Relaxed surfaces of PtTe5 (P-3m1)

Miller indices refer to the conventional cell with roughly a = 4.1 Å, c = 11.6 Å. A slab's termination, or an adsorbate's site, needn't be the most stable one. Unless it was free, the lattice is the bulk crystal's, which may come from another functional.

A (01-13) slab (10 Pt and 50 Te atoms), relaxed in r2SCAN+rVV10 with the first 18 atoms held:
60
Lattice="8.2442 0 0 -2.061 15.8233 0 0 0 27.3997" pbc="T T F"
Te 2.061 11.311 11.988
Te 6.183 11.311 11.988
Te 0 9.12 12.386
Te 4.122 9.12 12.386
Te 2.061 6.929 12.784
Te 6.183 6.929 12.784
Te 0 0.633 13.722
Te 4.122 0.633 13.722
Pt 2.061 2.416 13.7
Pt 6.183 2.416 13.7
Te 0 4.199 13.677
Te 4.122 4.199 13.677
Te 0 13.727 14.616
Te 4.122 13.727 14.616
Te 2.061 11.536 15.014
Te 6.183 11.536 15.014
Te 0 9.345 15.412
Te 4.122 9.345 15.412
Te 2.049 1.708 7.56
Te -0.107 3.413 7.596
Te 4.251 3.358 7.604
Te 4.111 8.54 8.415
Te 0.013 8.55 8.43
Te 2.061 14.838 8.661
Te 6.178 14.836 8.662
Te 2.054 11.459 9.025
Te 6.186 11.455 9.023
Pt 4.12 13.145 8.957
Pt -0.002 13.157 8.951
Te 6.184 6.745 9.191
Te 2.065 6.724 9.297
Te 0.012 4.437 10.143
Te 4.111 4.434 10.126
Te 6.183 1.728 11.047
Te 2.06 1.717 11.054
Pt 2.058 15.742 11.221
Pt 6.184 15.742 11.222
Te -0.001 14.002 11.573
Te 4.121 14.01 11.566
Te 6.184 6.646 15.834
Te 2.062 6.654 15.827
Pt 0.003 4.913 16.178
Pt 4.121 4.914 16.178
Te 2.062 3.115 16.345
Te 6.183 3.104 16.353
Te 0.012 0.398 17.273
Te 4.11 0.395 17.257
Te -0.004 13.932 18.103
Te 4.121 13.911 18.208
Pt 2.063 7.498 18.448
Pt 6.186 7.511 18.443
Te 0.007 9.197 18.375
Te 4.12 9.2 18.377
Te 0 5.818 18.739
Te 4.127 5.82 18.738
Te 2.048 12.105 18.97
Te 6.194 12.115 18.985
Te 4.23 1.42 19.803
Te -0.129 1.474 19.796
Te 2.073 3.124 19.839

A (0001) slab (1 Pt and 5 Te atoms), relaxed in r2SCAN+rVV10 with the first 2 atoms held:
6
Lattice="4.1221 0 0 -2.061 3.5698 0 0 0 23.2939" pbc="T T F"
Te 0 2.38 10.894
Te 2.061 1.19 13.509
Te 2.061 1.19 7.181
Te 0 0 9.021
Pt 0 0 14.832
Te 0 2.38 16.165

A (10-10) slab (4 Pt and 20 Te atoms), relaxed in r2SCAN+rVV10:
24
Lattice="4.1221 0 0 0 11.6484 0 0 0 27.3494" pbc="T T F"
Te 0 4.194 6.554
Te 0 10.218 7.251
Te 2.061 5.86 7.72
Pt 2.061 11.393 8.503
Te 0 7.969 9.008
Te 0 1.042 9.597
Te 2.061 4.401 10.172
Te 2.061 9.986 10.959
Te 0 6.12 11.599
Pt 0 11.433 11.985
Te 2.061 1.287 12.906
Te 2.061 7.805 12.961
Te 0 3.844 14.388
Te 0 10.361 14.443
Pt 2.061 0.216 15.365
Te 2.061 5.529 15.75
Te 0 1.662 16.391
Te 0 7.247 17.177
Te 2.061 10.607 17.752
Te 2.061 3.679 18.341
Pt 0 0.256 18.847
Te 0 5.788 19.629
Te 2.061 1.431 20.098
Te 2.061 7.455 20.796

A (10-10) slab (6 Pt and 30 Te atoms), relaxed in r2SCAN+rVV10:
36
Lattice="4.1221 0 0 0 11.6484 0 0 0 34.489" pbc="T T F"
Te 0 5.425 5.711
Te 2.061 6.86 7.155
Te 0 11.077 7.345
Pt 2.061 0.448 8.728
Te 0 8.624 8.837
Te 2.061 4.997 9.294
Te 0 1.648 9.932
Te 2.061 10.403 10.947
Te 0 6.388 11.056
Pt 0 0.055 12.113
Te 2.061 7.824 12.69
Te 2.061 1.415 13.244
Te 0 3.934 14.067
Te 0 10.295 14.411
Te 2.061 5.627 15.344
Pt 2.061 0.008 15.536
Te 0 7.64 16.553
Te 0 1.372 16.658
Te 2.061 10.276 17.831
Te 2.061 4.008 17.936
Pt 0 11.64 18.953
Te 0 6.022 19.145
Te 2.061 1.353 20.078
Te 2.061 7.715 20.422
Te 0 10.234 21.245
Te 0 3.824 21.799
Pt 2.061 11.593 22.376
Te 2.061 5.26 23.433
Te 0 1.245 23.542
Te 2.061 10 24.557
Te 0 6.651 25.195
Te 2.061 3.025 25.652
Pt 0 11.201 25.761
Te 2.061 0.571 27.144
Te 0 4.788 27.334
Te 2.061 6.223 28.778

A (01-12) slab (5 Pt and 25 Te atoms), relaxed in r2SCAN+rVV10:
30
Lattice="4.1221 0 0 0 13.6623 0 0 0 27.076" pbc="T T F"
Te 2.061 2.056 6.749
Te 0 4.097 6.867
Te 2.061 6.396 7.171
Te 0 9.831 7.543
Pt 2.061 11.503 7.917
Te 0 13.2 8.03
Te 2.061 6.327 10.019
Te 0 8.808 10.148
Te 0 4.215 10.328
Te 2.061 11.692 10.676
Pt 0 13.46 10.742
Te 2.061 1.567 10.845
Te 0 0.098 13.417
Te 2.061 6.471 13.431
Pt 2.061 1.866 13.538
Te 0 8.697 13.538
Te 2.061 10.922 13.645
Te 0 3.633 13.659
Te 2.061 2.164 16.231
Pt 0 3.934 16.334
Te 2.061 5.701 16.4
Te 0 13.178 16.748
Te 0 8.586 16.928
Te 2.061 11.066 17.057
Te 0 4.194 19.046
Pt 2.061 5.89 19.159
Te 0 7.563 19.533
Te 2.061 10.997 19.905
Te 0 13.296 20.209
Te 2.061 1.675 20.327

A (10-11) slab (10 Pt and 50 Te atoms), relaxed in r2SCAN+rVV10 with the first 30 atoms held:
60
Lattice="8.2442 0 0 2.061 12.1831 0 0 0 31.3257" pbc="T T F"
Te 4.122 5.973 12.232
Te 8.244 5.973 12.232
Pt 2.061 10.091 12.25
Pt 6.183 10.091 12.25
Te 2.061 2.026 12.267
Te 6.183 2.026 12.267
Te 4.122 11.012 13.776
Te 8.244 11.012 13.776
Te 4.122 3.477 13.956
Te 8.244 3.477 13.956
Te 2.061 8.124 14.136
Te 6.183 8.124 14.136
Te 2.061 4.927 15.645
Te 6.183 4.927 15.645
Te 4.122 0.98 15.68
Te 8.244 0.98 15.68
Pt 4.122 9.045 15.663
Pt 8.244 9.045 15.663
Te 2.061 9.966 17.19
Te 6.183 9.966 17.19
Te 2.061 2.431 17.369
Te 6.183 2.431 17.369
Te 4.122 7.078 17.549
Te 8.244 7.078 17.549
Te 4.122 3.881 19.059
Te 8.244 3.881 19.059
Pt 2.061 7.999 19.076
Pt 6.183 7.999 19.076
Te 4.122 12.117 19.093
Te 8.244 12.117 19.093
Te 8.247 6.691 7.191
Te 2.046 10.271 7.502
Te 6.198 10.272 7.503
Te 8.242 4.12 8.163
Te 4.124 3.541 8.605
Te 2.367 7.552 8.633
Te 5.88 7.561 8.633
Pt 4.122 11.038 9.028
Pt 8.244 11.034 9.046
Te 2.171 4.859 10.257
Te 6.077 4.861 10.261
Te 2.064 12.048 10.398
Te 6.181 12.062 10.398
Te 4.128 9.04 10.859
Te 8.24 9.031 10.89
Te 4.126 9.059 20.436
Te 8.239 9.051 20.467
Te 2.058 6.042 20.928
Te 6.185 6.028 20.928
Te 4.228 1.046 21.064
Te 8.134 1.048 21.069
Pt 4.122 7.056 22.28
Pt 8.244 7.052 22.298
Te 6.182 2.366 22.721
Te 6.486 10.53 22.693
Te 9.999 10.538 22.693
Te 2.063 1.787 23.163
Te 2.076 7.819 23.823
Te 6.168 7.818 23.822
Te 4.119 11.399 24.134

A (11-22) slab (9 Pt and 45 Te atoms), relaxed in r2SCAN+rVV10:
54
Lattice="7.1397 0 0 0 12.3562 0 0 0 31.0596" pbc="T T F"
Te 4.346 2.478 5.936
Te 1.683 2.357 6.469
Te 4.857 9.485 7.691
Te 5.728 0.948 7.863
Pt 7.019 10.89 8.203
Te 5.78 6.933 8.25
Te 2.246 12.018 8.459
Te 0.904 3.708 8.906
Te 3.283 5.508 8.94
Te 1.149 8.93 9.448
Pt 3.505 10.204 9.975
Te 1.589 1.469 10.647
Te 5.755 11.567 10.557
Te 4.264 3.464 10.928
Te 4.722 8.273 11.395
Te 6.524 5.007 11.537
Pt 7.057 9.583 11.818
Te 2.263 10.865 12.259
Te 4.878 1.076 12.754
Te 1.193 7.645 13.196
Te 0.282 2.76 13.386
Pt 3.528 8.949 13.715
Te 2.524 4.488 14.121
Te 5.877 10.211 14.178
Te 1.187 0.352 14.848
Te 4.798 6.94 15.009
Te 3.57 2.053 15.53
Pt 0 8.231 15.53
Te 2.341 9.522 16.051
Te 5.952 3.753 16.211
Te 1.262 6.251 16.881
Te 4.616 11.973 16.939
Pt 3.612 7.513 17.344
Te 6.857 1.345 17.673
Te 5.947 8.816 17.863
Te 2.262 3.03 18.306
Te 4.877 5.597 18.801
Pt 0.083 6.878 19.242
Te 0.615 11.455 19.523
Te 2.417 8.188 19.664
Te 2.876 0.641 20.131
Te 5.55 2.637 20.412
Te 1.384 4.894 20.502
Pt 3.635 6.258 21.084
Te 5.99 7.532 21.611
Te 3.856 10.954 22.119
Te 6.236 0.397 22.153
Te 4.894 4.443 22.601
Te 1.36 9.529 22.81
Pt 0.121 5.572 22.857
Te 1.411 3.157 23.197
Te 2.282 6.977 23.368
Te 5.457 1.748 24.591
Te 2.794 1.627 25.123

A (11-21) slab (12 Pt and 60 Te atoms), relaxed in r2SCAN+rVV10 with the first 26 atoms held:
72
Lattice="12.3562 0 0 -4.1254 13.6704 0 0 0 26.4371" pbc="T T F"
Te 9.042 1.486 11.189
Te 6.979 8.321 11.189
Pt 8.918 6.42 11.42
Pt 6.856 13.255 11.42
Te 10.857 4.519 11.652
Te 8.795 11.355 11.652
Te 1.654 2.985 12.107
Te -0.409 9.82 12.107
Te 4.115 1.242 12.435
Te 2.053 8.077 12.435
Te 4.515 6.334 12.763
Te 2.452 13.169 12.763
Te 7.667 4.8 13.219
Te 5.604 11.635 13.219
Pt 9.606 2.899 13.45
Pt 7.543 9.734 13.45
Te 11.545 0.998 13.681
Te 9.482 7.833 13.681
Te 0.278 6.299 14.137
Te -1.784 13.134 14.137
Te 2.74 4.556 14.465
Te 0.678 11.391 14.465
Te 5.202 2.813 14.793
Te 3.139 9.648 14.793
Te 8.354 1.278 15.248
Te 6.292 8.113 15.248
Te 3.047 7.106 6.647
Te 9.69 1.557 7.271
Te -0.495 4.224 7.443
Te -3.119 11.652 7.708
Pt 7.367 13.456 7.757
Te 2.112 3.32 7.87
Te 0.346 10.312 7.895
Te 4.988 6.273 8.361
Te 3.5 13.464 8.384
Te 5.647 1.715 8.475
Pt -1.102 6.468 8.484
Te 1.182 7.697 8.622
Te -0.967 13.173 8.744
Te 8.895 5.25 8.98
Te 6.167 11.678 9.299
Pt 10.418 3.029 9.449
Pt 8.193 9.983 9.519
Te -0.038 1.21 9.791
Te 3.096 4.767 9.998
Te -2.101 8.309 9.983
Te 1.697 11.561 10.062
Te 3.868 9.809 10.494
Te 6.137 3.03 10.837
Pt 8.195 6.227 15.41
Pt 6.141 13.086 15.402
Te 8.157 11.297 15.608
Te 10.156 4.35 15.693
Te -1.196 9.43 16.131
Te 0.65 2.286 16.74
Te 3.984 0.827 16.785
Te 1.497 7.578 16.769
Te 4.801 11.258 16.927
Te 6.852 4.476 16.985
Te 3.659 5.827 17
Pt 6.879 9.651 17.18
Pt 8.799 2.732 17.341
Te 10.718 0.911 17.65
Te 8.557 7.762 17.657
Te -2.294 13.072 18.238
Te -0.526 6.107 18.395
Te 1.713 11.448 18.378
Te -1.026 10.667 18.68
Te 4.974 2.113 19.05
Te 0.83 3.871 18.989
Te 7.564 1.303 19.192
Te 2.467 8.959 19.156
